Relaxed surfaces of Y5Pd2Te2 (Cmce)

Miller indices refer to the conventional cell with roughly a = 15.4 Å, b = 7.7 Å, c = 7.7 Å. A slab's termination, or an adsorbate's site, needn't be the most stable one. Unless it was free, the lattice is the bulk crystal's, which may come from another functional.

A (011) slab (16 Pd, 16 Te and 40 Y atoms), relaxed in PBEsol:
72
Lattice="10.8965 0 0 0 15.3909 0 0 0 26.39" pbc="T T F"
Pd 8.458 0 7.709
Te 8.302 4.532 8.901
Te 2.355 4.626 8.9
Te 2.355 10.765 8.9
Te 8.302 10.859 8.901
Y 6.565 1.746 8.972
Y 5.294 5.174 8.999
Y 5.294 10.217 8.999
Y 6.565 13.645 8.972
Pd 4.252 0 9.13
Y 10.1 1.85 9.108
Y 7.997 7.695 9.081
Y 10.1 13.541 9.108
Pd 1.379 0 9.168
Y 2.714 7.695 9.214
Y 10.798 5.861 10.343
Pd 5.362 7.695 10.289
Y 10.798 9.53 10.343
Pd 8.298 0 10.488
Y 2.781 1.994 10.57
Y 2.781 13.397 10.57
Te 5.453 3.273 11.578
Te 5.453 12.118 11.578
Y 5.418 0 11.706
Y 0.202 0 11.785
Te 0.098 3.212 11.877
Y 7.167 5.849 11.858
Pd 1.405 7.695 11.919
Pd 9.322 7.695 11.87
Y 7.167 9.542 11.858
Te 0.098 12.179 11.877
Y 3.527 5.772 11.993
Y 3.527 9.619 11.993
Y 8.238 1.875 12.597
Y 8.238 13.516 12.597
Pd 2.838 0 13.051
Pd 5.298 7.695 13.339
Y 10.795 5.821 13.793
Y 10.795 9.57 13.793
Y 4.609 1.923 14.397
Y 4.609 13.468 14.397
Pd 6.732 0 14.471
Pd 9.712 0 14.52
Y 0.97 1.847 14.532
Te 8.039 4.484 14.513
Te 8.039 10.907 14.513
Y 0.97 13.544 14.532
Y 7.935 7.695 14.605
Y 2.719 7.695 14.684
Te 2.684 4.423 14.812
Te 2.684 10.968 14.812
Y 5.355 5.701 15.82
Y 5.355 9.69 15.82
Pd 10.735 7.695 15.902
Y 8.235 1.835 16.047
Y 8.235 13.556 16.047
Pd 2.775 0 16.101
Y 5.423 0 17.176
Pd 6.758 7.695 17.222
Y 0.14 0 17.309
Y 8.933 5.846 17.282
Pd 3.885 7.695 17.26
Y 8.933 9.545 17.282
Y 2.842 2.522 17.391
Y 1.572 5.949 17.418
Y 1.572 9.442 17.418
Y 2.842 12.869 17.391
Te 5.782 3.069 17.49
Te 10.731 3.163 17.489
Te 10.731 12.228 17.489
Te 5.782 12.322 17.49
Pd 10.575 7.695 18.681

A (011) slab (24 Pd, 24 Te and 60 Y atoms), relaxed in PBEsol:
108
Lattice="10.8965 0 0 0 15.3909 0 0 0 31.8378" pbc="T T F"
Pd 8.431 0 7.76
Te 8.317 4.52 8.886
Te 2.389 4.624 8.871
Te 2.389 10.767 8.871
Te 8.317 10.871 8.886
Y 6.567 1.743 9.029
Y 5.334 5.174 8.976
Y 5.334 10.217 8.976
Y 6.567 13.647 9.029
Y 10.084 1.833 9.131
Y 2.73 7.695 9.11
Y 8.024 7.695 9.078
Y 10.084 13.558 9.131
Pd 1.374 0 9.217
Pd 4.249 0 9.183
Pd 5.39 7.695 10.231
Y 10.817 5.853 10.283
Y 10.817 9.538 10.283
Pd 8.282 0 10.572
Y 2.781 2.026 10.587
Y 2.781 13.365 10.587
Te 5.464 3.302 11.595
Te 5.464 12.089 11.595
Y 5.412 0 11.746
Y 0.2 0 11.807
Pd 1.388 7.695 11.841
Pd 9.366 7.695 11.846
Te 0.052 3.214 11.859
Y 3.54 5.831 11.898
Y 7.217 5.86 11.885
Y 7.217 9.531 11.885
Y 3.54 9.56 11.898
Te 0.052 12.177 11.859
Y 8.231 1.865 12.743
Y 8.231 13.526 12.743
Pd 2.815 0 12.963
Pd 5.365 7.695 13.262
Y 10.84 5.789 13.727
Y 10.84 9.602 13.727
Y 4.502 1.975 14.413
Y 4.502 13.416 14.413
Pd 6.663 0 14.475
Pd 9.637 0 14.502
Y 1.015 1.906 14.513
Y 1.015 13.485 14.513
Te 2.704 4.534 14.633
Te 8.092 4.502 14.571
Y 2.645 7.695 14.644
Te 2.704 10.857 14.633
Te 8.092 10.889 14.571
Y 8.164 7.695 14.681
Y 5.41 5.84 15.566
Y 5.41 9.551 15.566
Pd 2.738 0 15.866
Pd 10.776 7.695 15.972
Y 8.104 1.856 16.272
Y 8.104 13.535 16.272
Y 5.35 0 17.157
Y 10.869 0 17.194
Te 10.81 3.162 17.205
Te 10.81 12.229 17.205
Te 5.422 3.194 17.267
Y 1.602 5.789 17.325
Pd 3.877 7.695 17.336
Y 1.602 9.601 17.325
Te 5.422 12.197 17.267
Y 9.011 5.72 17.425
Pd 6.851 7.695 17.363
Y 9.011 9.67 17.425
Y 2.674 1.907 18.111
Y 2.674 13.484 18.111
Pd 8.149 0 18.576
Pd 10.698 7.695 18.875
Y 5.283 5.83 19.095
Y 5.283 9.561 19.095
Y 9.974 1.864 19.939
Y 9.974 13.527 19.939
Pd 1.229 0 19.997
Pd 4.148 0 19.992
Y 6.297 1.835 19.953
Te 2.565 4.482 19.979
Y 2.417 7.695 20.03
Te 2.565 10.909 19.979
Y 6.297 13.555 19.953
Y 8.102 7.695 20.092
Te 8.05 4.394 20.243
Te 8.05 10.997 20.243
Y 10.733 5.67 21.251
Pd 5.232 7.695 21.266
Y 10.733 9.721 21.251
Pd 8.123 0 21.607
Y 2.697 1.843 21.555
Y 2.697 13.548 21.555
Pd 1.243 7.695 22.621
Y 10.784 0 22.728
Y 3.43 5.863 22.707
Pd 9.264 7.695 22.655
Y 3.43 9.528 22.707
Y 5.49 0 22.76
Y 6.946 5.952 22.809
Y 6.946 9.439 22.809
Y 8.179 2.522 22.861
Y 8.179 12.869 22.861
Te 0.228 3.071 22.967
Te 5.196 3.175 22.951
Te 5.196 12.216 22.951
Te 0.228 12.319 22.967
Pd 5.083 7.695 24.078

A (312) slab (16 Pd, 16 Te and 40 Y atoms), relaxed in PBEsol with the first 33 atoms held:
72
Lattice="11.5258 0 0 1.2244 13.8941 0 0 0 27.9396" pbc="T T F"
Y 3.873 7.157 11.732
Y 1.642 10.6 12.118
Y 8.56 1.404 12.239
Pd 9.194 4.329 12.171
Te 11.039 8.296 12.203
Pd 6.698 7.795 12.26
Y 2.588 1.876 12.462
Y 5.071 10.309 12.544
Y 6.329 4.847 12.625
Y 11.883 5.319 12.848
Pd 3.443 12.822 12.827
Pd 11.249 2.394 12.916
Te 10.628 12.321 12.884
Y 8.5 10.017 12.969
Y 6.268 13.46 13.355
Te 3.359 4.711 13.629
Y 8.917 6.723 13.97
Te 2.949 8.735 14.311
Y 1.264 13.88 14.585
Y 9.334 3.429 14.971
Pd 6.585 11.052 15.023
Pd 2.865 0.624 15.113
Te 7.205 1.125 15.055
Y 5.951 8.127 15.091
Y 11.505 8.599 15.315
Y 1.237 3.138 15.396
Y 3.72 11.57 15.478
Te 6.795 5.15 15.737
Pd 11.135 5.651 15.679
Y 9.273 12.042 15.701
Y 4.666 2.846 15.821
Pd 8.64 9.117 15.769
Y 2.435 6.289 16.208
Y 12.572 13.853 7.949
Y 3.846 7.198 8.428
Te 9.31 9.123 8.589
Te 2.118 1.558 9.208
Y 12.222 8.825 9.365
Pd 9.386 1.068 9.546
Pd 1.418 11.584 9.483
Y 7.506 3.513 9.622
Te 1.368 5.826 9.773
Y 6.455 9.048 9.776
Y 10.125 11.926 9.856
Y 3.814 4.026 10.013
Pd 5.901 5.986 10.001
Pd 3.485 9.495 9.994
Y 4.106 12.4 9.997
Y 11.092 3.274 10.189
Y 8.863 6.661 10.535
Te 7.149 11.943 10.723
Y 1.227 13.892 11.189
Te 5.565 1.937 11.383
Te 12.288 11.514 16.57
Y 6.3 13.438 16.755
Te 10.678 1.569 17.244
Y 8.963 6.769 17.391
Pd 2.806 3.777 17.713
Y 6.704 10.147 17.741
Pd 11.756 7.532 17.828
Y 2.181 0.974 17.909
Te 4.818 7.615 18.021
Y 2.373 9.363 18.047
Y 7.688 1.532 18.088
Y 11.492 4.524 18.241
Y 10.264 10.004 18.298
Pd 8.399 12.377 18.388
Pd 4.876 1.854 18.456
Y 5.543 4.661 18.534
Te 4.161 11.831 18.733
Te 8.489 4.334 19.304
Y 6.441 13.481 19.996
